Relaxed surfaces of Li3NbSe4 (Pna21)

Miller indices refer to the conventional cell with roughly a = 14.3 Å, b = 6.6 Å, c = 8.2 Å. A slab's termination, or an adsorbate's site, needn't be the most stable one. Unless it was free, the lattice is the bulk crystal's, which may come from another functional.

A (100) slab (12 Li, 4 Nb and 16 Se atoms), relaxed in r2SCAN+rVV10:
32
Lattice="6.6252 0 0 0 8.2363 0 0 0 26.8604" pbc="T T F"
Se 5.109 4.094 7.563
Se 4.991 8.056 7.562
Li 2.475 0.009 7.673
Li 2.623 3.755 7.659
Se 1.91 5.987 8.624
Nb 4.32 6.051 8.65
Se 1.367 1.932 8.816
Li 0.065 4.121 9.811
Li 6.345 0.059 9.893
Se 5.25 6.082 10.917
Nb 2.325 1.931 11.076
Se 4.716 1.933 11.134
Se 1.606 3.955 12.118
Se 1.57 8.161 12.115
Li 4.178 4.215 12.285
Li 4.13 7.894 12.319
Li 0.817 3.776 14.541
Li 0.865 0.097 14.575
Se 4.883 4.043 14.745
Se 4.919 8.073 14.742
Se 1.403 6.051 15.726
Nb 5.638 6.049 15.784
Se 1.938 1.963 15.943
Li 3.377 0.002 17.049
Li 3.032 4.177 16.968
Se 4.68 6.05 18.044
Nb 1.007 1.933 18.211
Se 5.222 1.869 18.237
Li 5.787 4.127 19.188
Li 5.935 7.874 19.201
Se 1.678 3.938 19.299
Se 1.797 8.212 19.298

A (110) slab (24 Li, 8 Nb and 32 Se atoms), relaxed in r2SCAN+rVV10:
64
Lattice="8.2363 0 0 0 15.7304 0 0 0 26.6045" pbc="T T F"
Se 7.814 11.295 7.736
Se 3.911 11.741 7.742
Se 2.13 4.934 7.981
Li 4.421 6.193 8.027
Li 0.368 13.614 8.168
Se 5.98 4.242 8.421
Li 0.158 3.584 8.636
Nb 5.921 12.279 8.827
Se 6.29 14.718 8.815
Li 3.672 3.15 8.853
Se 8.078 7.722 9.64
Se 1.998 14.858 9.646
Se 3.835 7.948 9.714
Nb 1.883 6.551 9.826
Li 3.667 10.531 9.926
Li 8.033 10.314 10.082
Li 4.442 15.179 10.493
Li 7.876 15.526 10.581
Nb 6.105 3.435 10.697
Se 8.222 2.342 10.884
Se 4.195 2.054 11.082
Se 5.86 11.304 11.052
Se 1.791 11.282 11.517
Nb 1.885 13.687 11.744
Se 1.943 5.529 12.001
Li 4.141 6.914 12.057
Li 7.972 6.938 12.077
Se 6.064 5.184 12.365
Se 8.085 14.323 12.837
Se 3.918 14.223 12.887
Li 4.01 11.488 13.126
Li 0.085 3.842 13.167
Li 4.203 3.517 13.437
Li 8.128 11.601 13.478
Se 8.036 8.866 13.718
Se 3.967 8.766 13.768
Se 1.946 2.176 14.24
Li 0.023 0.445 14.548
Li 3.853 0.421 14.527
Se 6.061 1.83 14.604
Nb 6.004 9.402 14.86
Se 5.909 11.808 15.088
Se 0.077 5.306 15.522
Se 1.741 11.786 15.552
Se 4.104 5.017 15.72
Nb 1.987 3.924 15.907
Li 3.757 7.564 16.024
Li 0.324 7.911 16.111
Li 3.914 12.775 16.522
Li 7.785 12.559 16.678
Nb 6.001 0.809 16.778
Se 7.953 15.142 16.89
Se 6.116 8.231 16.959
Se 3.96 15.368 16.965
Li 7.79 4.209 17.751
Se 2.172 8.372 17.79
Nb 1.803 10.811 17.778
Li 4.276 3.775 17.968
Se 1.861 3.118 18.183
Li 4.486 9.476 18.437
Li 0.303 1.166 18.578
Se 6.248 2.425 18.623
Se 8.03 11.348 18.863
Se 3.695 11.794 18.869

A (010) slab (24 Li, 8 Nb and 32 Se atoms), relaxed in r2SCAN+rVV10:
64
Lattice="8.2363 0 0 0 14.2672 0 0 0 31.0943" pbc="T T F"
Li 4.589 7.265 8.313
Se 2.279 5.986 8.575
Se 8.133 9.099 8.79
Se 3.8 9.568 8.867
Se 6.11 5.498 9.279
Nb 1.938 8.234 9.544
Li 0.312 5.282 9.891
Li 3.806 4.639 9.985
Li 7.913 9.45 11.276
Li 4.044 9.657 11.419
Li 0.292 14.121 11.46
Nb 6.075 5.804 11.676
Se 6.208 1.01 11.788
Se 1.891 8.276 11.977
Se 3.861 12.102 12.136
Se 7.891 11.824 12.202
Se 8.166 4.925 12.43
Se 5.976 8.109 12.376
Se 1.966 1.452 12.456
Se 4.097 4.737 12.502
Nb 5.916 13.074 12.808
Li 4.378 2.228 13.108
Li 7.849 2.479 13.066
Li 3.803 7.165 13.785
Li 8.202 7.296 13.773
Li 3.735 11.863 14.685
Li 8.11 11.885 14.759
Nb 1.885 1.282 14.856
Se 5.912 13.169 15.202
Se 1.836 6.144 15.406
Se 3.897 9.404 15.419
Se 8.089 9.431 15.485
Se 8.089 2.298 15.61
Se 3.897 2.27 15.675
Se 1.836 13.277 15.688
Se 5.912 6.036 15.892
Nb 1.885 8.416 16.238
Li 8.11 4.751 16.335
Li 3.735 4.73 16.409
Li 3.803 0.031 17.309
Li 8.202 0.162 17.321
Li 4.378 9.362 17.986
Li 7.849 9.612 18.028
Nb 5.916 5.941 18.286
Se 1.966 8.586 18.638
Se 4.097 11.87 18.592
Se 5.976 0.975 18.718
Se 8.166 12.058 18.664
Se 7.891 4.691 18.892
Se 3.861 4.968 18.958
Se 1.891 1.143 19.117
Se 6.208 8.143 19.307
Nb 6.075 12.937 19.418
Li 0.292 6.988 19.635
Li 4.044 2.523 19.676
Li 7.913 2.316 19.818
Li 3.806 11.773 21.11
Li 0.312 12.416 21.203
Nb 1.938 1.101 21.55
Se 6.11 12.632 21.815
Se 3.8 2.434 22.227
Se 8.133 1.965 22.304
Se 2.279 13.119 22.519
Li 4.589 0.132 22.781

A (210) slab (36 Li, 12 Nb and 48 Se atoms), relaxed in r2SCAN+rVV10:
96
Lattice="8.2363 0 0 0 19.4711 0 0 0 29.7348" pbc="T T F"
Se 1.867 16.681 7.304
Li 0.143 2.063 7.727
Se 6.081 2.903 7.956
Se 2.188 3.413 8.033
Se 1.878 12.83 8.237
Li 4.394 4.694 8.29
Li 3.915 17.217 8.596
Li 8.2 17.32 8.786
Nb 1.902 15.032 9.068
Se 4.146 9.978 9.535
Se 0.011 0.239 9.599
Se 8.061 9.891 9.67
Nb 6.134 1.402 9.794
Li 2.298 1.528 9.826
Se 4.254 19.397 9.778
Nb 1.863 4.614 10.121
Li 3.8 12.534 10.115
Se 8.054 5.788 10.219
Li 0.108 12.482 10.186
Se 3.989 15.358 10.268
Se 3.854 5.928 10.399
Se 8.12 15.397 10.36
Nb 6.07 10.236 10.901
Li 8.224 8.07 11.446
Li 3.75 8.301 11.365
Se 6.077 12.558 11.698
Se 1.885 2.97 11.909
Se 6.071 2.465 11.965
Li 4.151 4.206 12.317
Li 7.873 4.28 12.291
Se 1.953 12.382 12.29
Li 3.954 16.64 12.438
Li 0.212 16.627 12.517
Li 4.364 0.439 12.583
Li 8.098 0.636 12.557
Se 5.991 8.56 12.645
Se 2.053 18.447 12.761
Se 6.212 17.974 12.942
Se 1.917 8.434 13.133
Li 4.259 12.792 13.438
Li 7.883 12.814 13.441
Nb 1.933 10.698 13.998
Se 4.017 5.433 14.509
Se 8.092 5.443 14.509
Se 4.154 15.136 14.573
Se 8.178 15.116 14.613
Li 4.133 8.256 14.687
Nb 6.172 16.404 14.767
Li 0.015 8.143 15.048
Nb 2.054 19.467 14.968
Se 4.059 1.284 15.122
Se 0.036 1.263 15.161
Se 3.974 10.956 15.226
Se 8.135 10.967 15.225
Nb 6.051 5.702 15.737
Li 0.141 3.608 16.296
Li 3.765 3.586 16.294
Se 6.035 7.966 16.602
Se 2.093 17.896 16.793
Se 6.171 17.423 16.973
Se 1.873 7.84 17.09
Li 3.98 15.763 17.178
Li 0.245 15.961 17.152
Li 4.331 19.244 17.217
Li 8.072 19.231 17.297
Se 6.071 4.017 17.445
Li 3.755 12.119 17.444
Li 0.033 12.194 17.418
Se 6.003 13.43 17.825
Se 1.953 13.934 17.77
Se 1.958 3.841 18.037
Li 4.105 8.329 18.288
Li 7.868 8.098 18.369
Nb 1.952 6.163 18.834
Se 7.973 10.472 19.336
Se 4.002 1.003 19.375
Se 8.107 1.041 19.467
Li 4.226 3.917 19.549
Se 3.936 10.612 19.516
Li 7.918 3.866 19.62
Nb 5.982 11.785 19.614
Li 6.416 14.871 19.909
Nb 2.016 14.998 19.941
Se 0.136 16.474 19.957
Se 3.943 6.508 20.065
Se 4.129 16.161 20.136
Se 0.027 6.421 20.2
Nb 6.02 1.368 20.666
Li 4.082 18.55 20.949
Li 8.033 18.654 21.139
Li 0.276 11.706 21.444
Se 5.996 3.57 21.497
Se 6.306 12.986 21.701
Se 1.963 13.496 21.779
Li 4.261 14.336 22.008
Se 5.985 19.189 22.431

A (201) slab (24 Li, 8 Nb and 32 Se atoms), relaxed in r2SCAN+rVV10 with the first 26 atoms held:
64
Lattice="6.6252 0 0 0 21.7922 0 0 0 24.9096" pbc="T T F"
Se 1.882 0.714 10.371
Nb 4.275 0.691 10.419
Se 1.431 11.61 10.371
Nb 5.663 11.587 10.419
Li 2.426 3.201 10.942
Li 0.887 14.097 10.942
Se 4.993 2.91 10.96
Se 4.944 13.806 10.96
Se 1.681 7.753 11.658
Se 1.632 18.649 11.658
Li 5.738 7.777 11.949
Li 4.199 18.673 11.949
Se 4.734 10.124 12.127
Se 5.204 21.02 12.127
Li 6.501 1.526 12.782
Li 3.437 12.422 12.782
Se 1.422 3.713 13.24
Se 1.891 14.609 13.24
Li 2.476 6.044 13.373
Li 0.837 16.94 13.373
Se 5.033 6.069 13.708
Se 4.905 16.965 13.708
Se 1.592 0.028 14.393
Li 5.789 10.588 14.416
Se 1.72 10.924 14.393
Li 4.149 21.485 14.416
Li 3.532 6.484 7.781
Se 1.947 8.421 7.81
Li 6.406 17.38 7.781
Se 1.366 19.317 7.81
Li 0.767 10.607 8.146
Li 2.545 21.503 8.146
Se 4.893 10.836 8.297
Se 5.044 21.732 8.297
Se 1.961 4.764 8.933
Se 1.351 15.66 8.933
Li 6.102 4.284 9.298
Li 3.836 15.18 9.298
Se 5.297 6.739 9.52
Nb 1.065 6.944 9.51
Se 4.64 17.635 9.52
Nb 2.247 17.84 9.51
Li 3.13 9.498 10.124
Li 0.182 20.394 10.124
Nb 2.366 2.23 14.932
Se 4.762 2.189 14.927
Nb 0.946 13.126 14.932
Se 5.176 13.085 14.927
Li 0.219 4.83 15.56
Li 3.094 15.726 15.56
Se 1.914 6.936 15.752
Se 1.399 17.832 15.752
Nb 4.324 6.951 15.85
Nb 5.614 17.847 15.85
Li 2.423 9.376 16.233
Li 0.89 20.272 16.233
Se 4.959 9.208 16.339
Se 4.979 20.104 16.339
Se 1.636 2.974 17.048
Se 1.677 13.871 17.048
Li 4.149 3.375 17.155
Li 5.788 14.271 17.155
Se 5.235 5.545 17.548
Se 4.703 16.441 17.548

A (301) slab (36 Li, 12 Nb and 48 Se atoms), relaxed in r2SCAN+rVV10 with the first 56 atoms held:
96
Lattice="6.6252 0 0 0 28.5321 0 0 0 29.5283" pbc="T T F"
Se 5.204 1.161 11.574
Se 1.72 13.074 11.588
Se 1.431 20.12 11.627
Li 5.789 12.749 11.674
Nb 0.962 15.339 11.701
Se 5.195 15.301 11.738
Li 3.188 17.846 11.716
Nb 5.663 20.107 11.679
Li 0.887 22.671 11.718
Li 6.501 3.541 11.783
Se 1.422 5.775 11.818
Se 5.033 8.178 11.833
Se 4.944 22.388 11.791
Li 4.199 27.354 11.842
Se 1.592 2.374 13.648
Se 1.681 16.577 13.62
Se 4.734 18.993 13.633
Li 0.837 25.922 13.568
Li 4.149 2.05 13.733
Se 1.882 9.421 13.686
Nb 4.275 9.407 13.738
Nb 2.35 4.64 13.76
Se 4.743 4.601 13.797
Li 0.124 7.146 13.776
Li 2.426 11.971 13.777
Li 3.437 21.374 13.842
Se 4.993 11.688 13.85
Li 5.738 16.655 13.901
Se 1.891 23.607 13.878
Se 4.905 26.01 13.892
Li 2.476 15.222 15.627
Se 1.632 5.877 15.679
Se 5.204 8.294 15.692
Se 1.72 20.207 15.707
Se 1.431 27.253 15.746
Li 0.887 1.271 15.836
Li 5.789 19.882 15.792
Nb 0.962 22.472 15.819
Li 3.188 24.978 15.835
Nb 5.663 27.24 15.798
Se 4.944 0.989 15.91
Li 6.501 10.674 15.901
Se 1.422 12.908 15.937
Se 5.195 22.434 15.857
Li 4.199 5.955 15.961
Se 5.033 15.31 15.951
Li 0.837 4.522 17.686
Se 1.681 23.709 17.738
Se 1.592 9.507 17.766
Se 1.882 16.553 17.805
Se 4.734 26.126 17.752
Li 4.149 9.182 17.852
Se 4.743 11.734 17.916
Nb 2.35 11.772 17.878
Li 0.124 14.279 17.894
Nb 4.275 16.54 17.857
Li 2.661 0.807 7.502
Se 1.491 27.103 7.548
Se 5.165 1.006 7.672
Li 6.43 25.285 7.94
Se 1.955 2.276 9.445
Se 1.385 23.748 9.39
Nb 2.307 25.987 9.519
Nb 4.371 2.237 9.555
Se 5.114 4.488 9.59
Li 0.763 18.676 9.648
Li 0.243 0.169 9.67
Se 1.864 16.425 9.725
Se 4.886 18.972 9.736
Se 4.694 25.777 9.664
Li 3.866 23.311 9.82
Li 2.625 4.685 9.959
Li 3.396 14.531 10.14
Se 1.613 27.216 11.435
Li 2.552 7.972 11.75
Li 2.425 19.007 17.818
Se 1.94 2.231 17.922
Se 4.939 18.859 17.908
Li 5.792 23.87 17.859
Se 4.878 4.652 17.961
Li 3.513 0.121 18.109
Li 5.957 27.161 19.747
Se 1.379 5.867 19.839
Se 1.59 12.9 19.806
Se 5.199 15.481 19.778
Se 1.829 27.371 19.847
Nb 1.05 1.094 19.905
Nb 5.596 5.911 19.908
Li 0.884 8.346 19.874
Li 4.104 13.279 19.89
Se 5.265 1.036 19.979
Li 3.11 3.783 19.987
Se 4.977 8.228 20.004
Se 1.796 2.261 21.819
Li 5.924 2.727 21.84
Se 4.697 4.851 21.843
